Relaxed structures: I4/mmm RbAgO(100) on R-3 CaSnO3(0001)

1 cell of RbAgO(100) on 2 of CaSnO3(0001), with [001] along [1-210]; the film is strained by −4.2% and −4.4% in the plane and +4.0% along its normal. The learned potential PET-MAD placed the film on the substrate, for up to three pairs of terminations. DFT then relaxed up to 6 Å on each side of the interface, with the rest of the substrate held and the rest of the film rigid, and the same atoms of each slab alone.

The interface (16 Ag, 16 Ca, 64 O, 16 Rb and 16 Sn atoms), relaxed in r2SCAN+rVV10:
128
Lattice="5.5036 0 0 0 9.5325 0 0 0 56" pbc="T T F"
Ca 0.001 -0.001 6.541
Ca 2.753 4.766 6.541
O 3.435 0.041 7.208
O 1.07 1.768 7.21
O 3.75 2.955 7.211
O 0.683 4.807 7.208
O 3.822 6.534 7.21
O 0.999 7.722 7.211
Sn 0.001 3.176 8.232
Sn 2.753 7.942 8.232
Sn 2.752 1.588 8.447
Sn 0.001 6.354 8.447
O 4.527 1.83 9.516
O 1.655 3.001 9.518
O 4.83 4.697 9.519
O 1.775 6.596 9.516
O 4.407 7.768 9.518
O 2.079 9.463 9.519
Ca 2.753 4.765 10.467
Ca 0.001 9.531 10.467
Ca 0 3.178 11.345
Ca 2.752 7.944 11.345
O 3.876 0.171 12.282
O 0.962 1.324 12.282
O 3.418 3.271 12.282
O 1.124 4.937 12.282
O 3.713 6.091 12.282
O 0.666 8.037 12.282
Sn 2.752 1.589 13.256
Sn 0 6.355 13.256
Sn 0 0 13.636
Sn 2.752 4.766 13.636
O 1.79 0.264 14.609
O 4.379 1.418 14.609
O 2.086 3.084 14.609
O 4.542 5.031 14.609
O 1.628 6.184 14.609
O 4.838 7.85 14.609
Ca 0 3.178 15.547
Ca 2.752 7.944 15.547
Ca 2.752 1.589 16.43
Ca 0 6.355 16.43
O 0.666 1.683 17.367
O 3.876 3.348 17.367
O 0.962 4.502 17.367
O 3.418 6.449 17.367
O 1.124 8.114 17.367
O 3.713 9.268 17.367
Sn 0 0 18.34
Sn 2.752 4.766 18.34
Sn 0 3.178 18.721
Sn 2.752 7.944 18.721
O 4.838 1.495 19.694
O 1.79 3.442 19.694
O 4.379 4.596 19.694
O 2.086 6.261 19.694
O 4.542 8.208 19.694
O 1.628 9.362 19.694
Ca 2.748 1.597 20.623
Ca 0.003 6.347 20.636
Ca 2.739 4.806 21.482
Ca 0.01 9.494 21.518
O 3.41 0.1 22.413
O 1.054 7.646 22.428
O 1.02 1.754 22.467
O 3.633 3.018 22.533
O 0.729 4.808 22.543
O 3.918 6.518 22.459
Sn 2.815 7.936 23.484
Sn 5.442 3.181 23.566
Sn 2.679 1.549 23.735
Sn 0.066 6.394 23.791
O 4.521 7.891 24.698
O 2.08 9.418 24.741
O 4.337 1.935 24.825
O 4.874 4.787 24.822
O 1.87 6.547 24.776
O 1.517 2.796 24.862
Ca 2.743 4.562 25.18
Ca 0.036 0.211 25.555
Rb 2.822 8.099 27.044
O 0.065 9.009 27.642
Ag 0.063 0.893 29.107
Ag 0.068 7.59 29.115
O 0.06 2.248 30.615
Rb 2.812 2.402 30.556
Rb 2.822 5.942 30.64
O 0.072 6.203 30.583
Ag 0.061 0.858 32.1
Ag 0.067 7.576 32.087
Rb 0.064 4.212 32.46
O 2.815 4.191 32.748
O 0.062 8.972 33.573
Rb 2.815 8.966 33.789
Ag 2.815 2.782 34.235
Ag 2.816 5.607 34.233
Rb 0.065 1.173 35.73
O 2.817 1.39 35.728
O 2.815 6.999 35.725
Rb 0.064 7.218 35.724
Ag 2.816 2.779 37.222
Ag 2.816 5.613 37.222
Rb 2.816 8.961 37.678
O 0.064 8.959 37.944
O 2.816 4.196 38.694
Rb 0.064 4.196 38.961
Ag 0.064 0.841 39.418
Ag 0.063 7.548 39.42
O 0.063 2.233 40.911
Rb 2.816 2.452 40.909
Rb 2.817 5.939 40.915
O 0.065 6.157 40.913
Ag 0.064 0.846 42.407
Ag 0.064 7.546 42.407
Rb 0.064 4.194 42.864
O 2.815 4.191 43.062
O 0.062 8.962 43.892
Rb 2.816 8.959 44.179
Ag 2.81 2.779 44.537
Ag 2.816 5.604 44.535
O 2.81 1.405 46.034
O 2.815 6.978 46.03
Rb 0.063 1.159 46.077
Rb 0.065 7.221 46.062
Ag 2.817 2.768 47.539
Ag 2.813 5.627 47.545
O 2.822 4.196 48.997
Rb 0.068 4.196 49.473

The strained slab of I4/mmm RbAgO(100) alone (16 Ag, 16 O and 16 Rb atoms), relaxed in r2SCAN+rVV10:
48
Lattice="5.5036 0 0 0 9.5325 0 0 0 35.84" pbc="T T F"
Rb 2.818 8.967 6.729
O 0.066 8.965 7.22
Ag 0.064 0.844 8.691
Ag 0.066 7.554 8.692
O 0.063 2.216 10.187
Rb 2.815 2.438 10.213
Rb 2.816 5.957 10.213
O 0.065 6.182 10.187
Ag 0.063 0.84 11.687
Ag 0.064 7.559 11.687
Rb 0.064 4.199 12.054
O 2.815 4.197 12.35
O 0.064 8.966 13.168
Rb 2.816 8.965 13.394
Ag 2.815 2.785 13.836
Ag 2.816 5.61 13.834
Rb 0.066 1.177 15.331
O 2.817 1.394 15.33
O 2.816 7.002 15.327
Rb 0.065 7.221 15.325
Ag 2.816 2.783 16.823
Ag 2.816 5.616 16.823
Rb 2.816 8.964 17.28
O 0.064 8.963 17.545
O 2.817 4.2 18.295
Rb 0.065 4.199 18.562
Ag 0.065 0.844 19.019
Ag 0.063 7.551 19.021
O 0.064 2.236 20.512
Rb 2.816 2.455 20.51
Rb 2.818 5.943 20.516
O 0.065 6.16 20.515
Ag 0.065 0.85 22.008
Ag 0.064 7.549 22.008
Rb 0.065 4.198 22.465
O 2.816 4.194 22.663
O 0.062 8.966 23.493
Rb 2.816 8.963 23.78
Ag 2.811 2.783 24.138
Ag 2.817 5.607 24.136
O 2.81 1.408 25.636
O 2.816 6.982 25.631
Rb 0.064 1.162 25.678
Rb 0.065 7.225 25.663
Ag 2.818 2.771 27.141
Ag 2.814 5.63 27.146
O 2.822 4.199 28.599
Rb 0.069 4.199 29.074
